Relaxed structures from a DFT study of Rh vacancy in RhSi (P213)

They can include metastable forms and reference structures, such as a clean host or a free molecule. Learned potentials proposed many of the starting structures, and made any amorphous part.

A periodic cell (Rh63Si64), relaxed in r2SCAN:
127
Lattice="9.3657 9.3657 0 9.3657 0 9.3657 9.3657 -9.3657 0" pbc="T T T"
Rh 10.06 -8.669 0.719
Si 10.932 -6.29 0.749
Rh 14.672 -4.093 0.705
Rh 5.399 -3.967 0.715
Rh 10.071 -3.962 0.718
Si 6.285 -1.602 0.737
Si 10.967 -1.603 0.74
Si 15.653 -1.593 0.74
Rh 10.085 0.715 0.717
Rh 14.766 0.717 0.718
Rh 5.359 0.759 0.729
Si 10.967 3.084 0.738
Si 15.647 3.081 0.742
Rh 10.078 5.402 0.712
Si 10.977 7.771 0.745
Si 6.249 3.028 0.789
Rh 8.654 -6.298 1.65
Si 7.758 -3.933 1.606
Si 12.455 -3.91 1.606
Rh 3.975 -1.631 1.625
Rh 8.651 -1.626 1.631
Rh 13.356 -1.631 1.615
Rh 18.012 -1.636 1.633
Si 7.772 0.743 1.61
Si 12.448 0.742 1.601
Si 17.13 0.738 1.611
Rh 8.653 3.058 1.635
Rh 13.33 3.058 1.624
Si 7.751 5.409 1.598
Si 12.445 5.421 1.598
Si 3.13 0.773 1.654
Rh 11.115 -5.388 2.966
Rh 15.629 -5.413 3.018
Rh 6.308 -0.696 3.036
Si 5.36 1.662 3.02
Si 10.114 -3.083 3.077
Si 14.764 -3.107 3.076
Rh 11 -0.714 3.05
Rh 15.673 -0.723 3.06
Rh 20.367 -0.723 3.059
Si 10.101 1.601 3.084
Si 14.79 1.598 3.084
Si 19.496 1.606 3.058
Rh 10.99 3.967 3.059
Rh 15.671 3.965 3.06
Si 10.103 6.281 3.082
Si 14.791 6.288 3.081
Rh 12.435 -7.701 3.923
Si 13.361 -5.472 3.909
Si 8.617 -0.732 3.942
Si 13.317 -0.741 3.944
Si 17.992 -0.744 3.942
Si 8.625 3.945 3.944
Si 13.308 3.94 3.94
Si 17.981 3.942 3.947
Si 13.316 8.617 3.939
Rh 17.087 -3.077 3.962
Rh 7.731 -3.048 3.972
Rh 12.425 -3.037 3.986
Rh 7.719 1.646 3.967
Rh 12.424 1.622 3.965
Rh 17.111 1.622 3.967
Rh 12.423 6.304 3.967
Rh 14.742 -8.651 5.378
Si 15.645 -6.293 5.431
Rh 10.082 -3.997 5.357
Rh 14.766 -3.978 5.405
Rh 19.446 -3.962 5.402
Si 10.969 -1.599 5.425
Si 15.648 -1.603 5.427
Si 20.336 -1.6 5.421
Rh 10.071 0.71 5.39
Rh 14.766 0.715 5.405
Rh 19.466 0.72 5.381
Si 10.956 3.076 5.417
Si 15.65 3.071 5.423
Si 20.345 3.084 5.41
Rh 14.757 5.389 5.397
Si 15.649 7.771 5.414
Rh 13.331 -6.318 6.313
Rh 18.015 -6.315 6.31
Si 12.451 -3.954 6.277
Si 17.127 -3.947 6.282
Rh 8.667 -1.644 6.326
Rh 13.339 -1.624 6.318
Rh 18.008 -1.619 6.301
Rh 22.703 -1.628 6.308
Si 7.755 0.74 6.277
Si 12.447 0.736 6.275
Si 17.133 0.74 6.285
Si 21.809 0.738 6.284
Rh 13.321 3.033 6.313
Rh 18.024 3.05 6.306
Si 12.447 5.421 6.285
Si 17.131 5.419 6.281
Rh 15.673 -5.401 7.744
Rh 20.351 -5.401 7.731
Rh 11.02 -0.675 7.742
Rh 20.35 -0.719 7.739
Rh 25.044 -0.708 7.73
Rh 15.692 3.964 7.719
Rh 20.352 3.971 7.737
Si 14.788 -3.08 7.767
Si 19.468 -3.079 7.761
Rh 15.668 -0.699 7.759
Si 10.106 1.605 7.774
Si 14.783 1.625 7.789
Si 19.473 1.6 7.762
Si 24.153 1.598 7.76
Si 14.783 6.274 7.765
Si 19.472 6.282 7.765
Si 17.991 -5.424 8.627
Rh 12.418 -3.055 8.645
Rh 17.108 -3.057 8.644
Rh 21.79 -3.048 8.644
Si 13.304 -0.728 8.639
Si 17.989 -0.739 8.629
Si 22.678 -0.735 8.615
Rh 21.787 1.623 8.649
Si 13.312 3.933 8.591
Si 17.983 3.938 8.636
Si 22.67 3.944 8.626
Si 17.988 8.623 8.629
Rh 17.103 -7.734 8.659
Rh 17.112 1.623 8.66
Rh 17.064 6.306 8.679
Rh 12.411 1.716 8.775
